Relaxed surfaces of GaAl3O6 (R-3)

Miller indices refer to the conventional cell with roughly a = 4.9 Å, c = 26.5 Å. A slab's termination, or an adsorbate's site, needn't be the most stable one. Unless it was free, the lattice is the bulk crystal's, which may come from another functional.

A (0001) slab (6 Al, 2 Ga and 12 O atoms), relaxed in RPBE:
20
Lattice="4.9064 0 0 -2.4532 4.2491 0 0 0 22.4022" pbc="T T F"
Al 0 0 7.773
O -0.857 1.486 7.837
O 1.594 2.764 7.837
O -0.737 4.248 7.837
Al 2.453 1.416 8.735
Ga 0 2.833 9.058
O 3.252 0.146 10.083
O 0.954 1.359 10.083
O 3.154 2.743 10.083
Al 0 0 11.002
Al 2.453 1.416 11.4
O 1.499 0.057 12.319
O 4.107 1.27 12.319
O 1.753 2.922 12.319
Ga 0 2.833 13.344
Al 0 0 13.667
O 0.737 1.417 14.565
Al 2.453 1.416 14.629
O -1.594 2.902 14.565
O 0.857 4.179 14.565

A (0001) slab with H added as an adsorbate (18 Al, 6 Ga, 1 H and 36 O atoms, net moment 1 μB), relaxed in RPBE with the first 33 atoms held:
61
Lattice="0 8.4981 0 -7.3596 4.2491 0 0 0 22.4022" pbc="T T F"
Al 0 0 6.523
Al -2.453 4.249 6.523
Al -4.906 8.498 6.523
O -0.857 1.486 6.587
O -3.312 2.764 6.587
O -5.644 4.248 6.587
O -0.737 4.248 6.587
O -3.31 5.736 6.587
O -5.765 7.013 6.587
O -0.859 7.013 6.587
O -3.191 8.497 6.587
O -5.763 9.985 6.587
Al -2.453 1.416 7.485
Al -4.906 5.665 7.485
Al 0 5.665 7.485
Ga -4.906 2.833 7.808
Ga 0 2.833 7.808
Ga -2.453 7.082 7.808
O -1.753 2.743 8.833
O -4.107 4.395 8.833
O -6.406 5.608 8.833
O -1.499 5.608 8.833
O -4.206 6.992 8.833
O -6.561 8.644 8.833
O -1.654 8.644 8.833
O -3.953 9.858 8.833
O -6.659 11.241 8.833
Al 0 0 9.752
Al -2.453 4.249 9.752
Al -4.906 8.498 9.752
Al -2.453 1.416 10.15
Al -4.906 5.665 10.15
Al 0 5.665 10.15
O -0.776 1.228 11
O -3.133 2.966 11.034
O -3.46 8.569 11.024
O -5.841 4.332 11.087
O -0.902 4.328 11.083
O -3.252 5.551 11.084
O -0.659 7.11 11.136
O -5.625 7.202 11.086
O -5.839 9.782 11.259
Ga -0.051 2.754 11.979
Ga -4.81 2.895 12.207
Ga -2.45 7.133 12.178
Al -4.786 8.563 12.432
Al -7.347 4.32 12.472
Al -2.402 4.253 12.451
Al -7.311 10.073 12.847
O -1.527 2.886 13.248
O -1.637 5.697 13.26
O -6.585 5.757 13.317
O -1.607 8.514 13.257
O -4.064 9.963 13.289
O -6.446 11.493 13.329
O -3.972 4.23 13.379
Al -4.868 5.686 13.352
O -4.054 7.196 13.364
O -6.477 8.55 13.392
Al -2.393 1.467 14.001
H -6.651 8.148 14.258

A (0001) slab (18 Al, 6 Ga and 36 O atoms), relaxed in RPBE with the first 33 atoms held:
60
Lattice="0 8.4981 0 -7.3596 4.2491 0 0 0 22.4022" pbc="T T F"
Al 0 0 6.523
Al -2.453 4.249 6.523
Al -4.906 8.498 6.523
O -0.857 1.486 6.587
O -3.312 2.764 6.587
O -5.644 4.248 6.587
O -0.737 4.248 6.587
O -3.31 5.736 6.587
O -5.765 7.013 6.587
O -0.859 7.013 6.587
O -3.191 8.497 6.587
O -5.763 9.985 6.587
Al -2.453 1.416 7.485
Al -4.906 5.665 7.485
Al 0 5.665 7.485
Ga -4.906 2.833 7.808
Ga 0 2.833 7.808
Ga -2.453 7.082 7.808
O -1.753 2.743 8.833
O -4.107 4.395 8.833
O -6.406 5.608 8.833
O -1.499 5.608 8.833
O -4.206 6.992 8.833
O -6.561 8.644 8.833
O -1.654 8.644 8.833
O -3.953 9.858 8.833
O -6.659 11.241 8.833
Al 0 0 9.752
Al -2.453 4.249 9.752
Al -4.906 8.498 9.752
Al -2.453 1.416 10.15
Al -4.906 5.665 10.15
Al 0 5.665 10.15
O -0.799 1.27 11.069
O -3.153 2.922 11.069
O -5.859 4.307 11.069
O -0.954 4.307 11.069
O -3.252 5.52 11.07
O -5.607 7.171 11.069
O -0.7 7.172 11.069
O -3.407 8.556 11.069
O -5.705 9.768 11.07
Ga -4.906 2.834 12.095
Ga 0 2.834 12.095
Ga -2.453 7.083 12.095
Al 0 0.001 12.416
Al -2.452 4.251 12.416
Al -4.907 8.5 12.416
O -1.593 2.903 13.314
O -4.049 4.18 13.315
O -6.621 5.667 13.314
O -1.714 5.668 13.315
O -4.047 7.152 13.313
O -6.502 8.429 13.316
O -1.596 8.429 13.315
O -4.168 9.917 13.314
O -6.5 11.401 13.315
Al -2.452 1.417 13.378
Al -4.906 5.666 13.378
Al -7.358 9.916 13.382

A (11-26) slab with H added as an adsorbate (24 Al, 8 Ga, 1 H and 48 O atoms, net moment 1 μB), relaxed in RPBE with the first 50 atoms held:
81
Lattice="8.4981 0 0 2.8327 10.1722 0 0 0 22.8308" pbc="T T F"
O 5.687 9.841 6.426
O 8.583 9.927 6.469
O 2.877 9.973 6.518
O 7.009 5.124 6.618
O 1.717 2.261 6.79
O 1.578 5.028 6.819
O 4.109 5.021 6.882
O 2.827 7.623 6.87
Ga 7.129 8.645 6.904
O 4.175 2.281 6.978
Al 2.823 3.751 7.039
Al 4.246 8.747 6.965
Al 9.98 8.82 7.038
Al 5.673 1.389 7.192
O 7.104 2.383 7.161
O 8.623 7.419 7.208
O 5.618 7.46 7.216
Ga 8.658 1.462 7.269
Al 8.478 5.323 7.434
Al 2.89 1.097 7.478
Al 5.656 5.505 7.628
Ga 2.884 6.112 7.974
O 4.384 9.178 8.737
O 2.828 4.004 8.932
O 7.204 9.002 8.916
O 9.788 9.091 8.886
O 5.749 4.017 9.001
O 8.435 4.123 9.016
O 5.654 1.435 9.088
Al 7.125 2.719 9.084
Al 8.493 7.614 9.112
O 3.048 1.436 9.189
O 4.378 6.469 9.239
O 7.022 6.454 9.206
Al 5.664 7.902 9.241
O 8.431 1.352 9.27
Al 4.283 2.925 9.386
O 9.863 6.328 9.361
Ga 2.934 9.466 9.897
Al 1.467 4.366 10.153
Al 8.447 10.062 10.178
Ga 6.98 4.962 10.434
Al 2.799 1.331 10.944
O 8.55 8.1 10.97
O 4.034 2.82 11.142
O 7.149 2.904 11.061
Al 4.251 6.526 11.09
O 2.893 7.974 11.125
O 5.536 7.959 11.092
O 1.428 2.821 11.243
Al 8.464 1.559 11.217
Al 9.983 6.704 11.235
O 7.16 0.126 11.297
O 1.332 0.23 11.327
O 2.727 5.382 11.317
O 4.253 0.252 11.387
O 8.619 5.329 11.45
O 5.545 5.268 11.597
Ga 7.061 8.319 12.392
Al 4.355 8.851 12.542
Al 9.856 8.958 12.702
Al 4.162 3.253 12.84
Ga 6.915 2.813 13.051
Al 1.411 2.93 13.132
O 4.317 7.028 13.103
O 9.798 7.075 13.075
O 8.488 1.855 13.187
Al 4.27 0.553 13.262
O 2.9 2.014 13.346
Al 8.472 5.618 13.297
Al 5.676 5.7 13.366
O 5.798 9.444 13.427
O 5.347 2.039 13.512
O 7.109 6.816 13.487
O 8.366 9.443 13.482
O 2.889 9.355 13.602
H 0.095 0.149 13.788
O 7.062 4.466 13.789
O 1.311 4.517 13.889
O 4.291 4.627 13.944
Ga 2.84 5.998 14.123

A (11-26) slab with H added as an adsorbate (24 Al, 8 Ga, 1 H and 48 O atoms, net moment 1 μB), relaxed in RPBE with the first 50 atoms held:
81
Lattice="8.4981 0 0 2.8327 10.1722 0 0 0 22.8308" pbc="T T F"
O 5.687 9.841 6.426
O 8.583 9.927 6.469
O 2.877 9.973 6.518
O 7.009 5.124 6.618
O 1.717 2.261 6.79
O 1.578 5.028 6.819
O 4.109 5.021 6.882
O 2.827 7.623 6.87
Ga 7.129 8.645 6.904
O 4.175 2.281 6.978
Al 2.823 3.751 7.039
Al 4.246 8.747 6.965
Al 9.98 8.82 7.038
Al 5.673 1.389 7.192
O 7.104 2.383 7.161
O 8.623 7.419 7.208
O 5.618 7.46 7.216
Ga 8.658 1.462 7.269
Al 8.478 5.323 7.434
Al 2.89 1.097 7.478
Al 5.656 5.505 7.628
Ga 2.884 6.112 7.974
O 4.384 9.178 8.737
O 2.828 4.004 8.932
O 7.204 9.002 8.916
O 9.788 9.091 8.886
O 5.749 4.017 9.001
O 8.435 4.123 9.016
O 5.654 1.435 9.088
Al 7.125 2.719 9.084
Al 8.493 7.614 9.112
O 3.048 1.436 9.189
O 4.378 6.469 9.239
O 7.022 6.454 9.206
Al 5.664 7.902 9.241
O 8.431 1.352 9.27
Al 4.283 2.925 9.386
O 9.863 6.328 9.361
Ga 2.934 9.466 9.897
Al 1.467 4.366 10.153
Al 8.447 10.062 10.178
Ga 6.98 4.962 10.434
Al 2.799 1.331 10.944
O 8.55 8.1 10.97
O 4.034 2.82 11.142
O 7.149 2.904 11.061
Al 4.251 6.526 11.09
O 2.893 7.974 11.125
O 5.536 7.959 11.092
O 1.428 2.821 11.243
Al 8.461 1.564 11.244
Al 9.979 6.705 11.236
O 7.164 0.117 11.306
O 1.33 0.223 11.331
O 2.726 5.387 11.326
O 4.253 0.247 11.392
O 8.618 5.33 11.451
O 5.545 5.269 11.596
Ga 7.063 8.316 12.396
Al 4.367 8.859 12.518
Al 9.847 8.971 12.694
Al 4.163 3.245 12.84
Ga 6.918 2.812 13.066
Al 1.404 2.919 13.137
O 4.326 7.025 13.104
O 9.785 7.069 13.076
O 8.481 1.879 13.166
Al 4.266 0.554 13.268
O 2.9 2.009 13.346
Al 8.465 5.613 13.296
Al 5.675 5.698 13.365
O 5.797 9.436 13.434
O 5.344 2.037 13.517
O 7.107 6.817 13.489
O 8.363 9.441 13.493
O 2.892 9.323 13.588
O 7.054 4.47 13.8
O 1.315 4.517 13.89
O 4.285 4.622 13.941
Ga 2.828 5.972 14.083
H 2.96 9.044 14.512

A (11-26) slab (24 Al, 8 Ga and 48 O atoms), relaxed in RPBE with the first 50 atoms held:
80
Lattice="8.4981 0 0 2.8327 10.1722 0 0 0 22.8308" pbc="T T F"
O 5.687 9.841 6.426
O 8.583 9.927 6.469
O 2.877 9.973 6.518
O 7.009 5.124 6.618
O 1.717 2.261 6.79
O 1.578 5.028 6.819
O 4.109 5.021 6.882
O 2.827 7.623 6.87
Ga 7.129 8.645 6.904
O 4.175 2.281 6.978
Al 2.823 3.751 7.039
Al 4.246 8.747 6.965
Al 9.98 8.82 7.038
Al 5.673 1.389 7.192
O 7.104 2.383 7.161
O 8.623 7.419 7.208
O 5.618 7.46 7.216
Ga 8.658 1.462 7.269
Al 8.478 5.323 7.434
Al 2.89 1.097 7.478
Al 5.656 5.505 7.628
Ga 2.884 6.112 7.974
O 4.384 9.178 8.737
O 2.828 4.004 8.932
O 7.204 9.002 8.916
O 9.788 9.091 8.886
O 5.749 4.017 9.001
O 8.435 4.123 9.016
O 5.654 1.435 9.088
Al 7.125 2.719 9.084
Al 8.493 7.614 9.112
O 3.048 1.436 9.189
O 4.378 6.469 9.239
O 7.022 6.454 9.206
Al 5.664 7.902 9.241
O 8.431 1.352 9.27
Al 4.283 2.925 9.386
O 9.863 6.328 9.361
Ga 2.934 9.466 9.897
Al 1.467 4.366 10.153
Al 8.447 10.062 10.178
Ga 6.98 4.962 10.434
Al 2.799 1.331 10.944
O 8.55 8.1 10.97
O 4.034 2.82 11.142
O 7.149 2.904 11.061
Al 4.251 6.526 11.09
O 2.893 7.974 11.125
O 5.536 7.959 11.092
O 1.428 2.821 11.243
Al 8.455 1.537 11.246
Al 9.92 6.814 11.219
O 7.145 0.133 11.315
O 1.333 0.239 11.33
O 4.254 0.252 11.399
O 8.624 5.337 11.445
O 2.71 5.425 11.415
O 5.531 5.25 11.594
Ga 7.031 8.316 12.358
Al 4.261 8.923 12.701
Al 4.192 3.159 12.852
Al 9.936 9.106 12.896
Ga 6.922 2.794 13.062
Al 1.409 2.868 13.139
O 4.297 6.968 13.113
O 9.79 7.009 13.122
O 8.476 1.873 13.17
Al 4.259 0.505 13.291
Al 8.433 5.608 13.293
O 2.907 1.976 13.353
Al 5.669 5.682 13.366
Ga 2.786 5.784 13.426
O 5.806 9.407 13.449
O 5.364 1.996 13.54
O 7.088 6.805 13.461
O 8.338 9.402 13.511
O 2.907 9.304 13.711
O 7.037 4.455 13.814
O 1.332 4.501 13.861
O 4.228 4.588 13.904
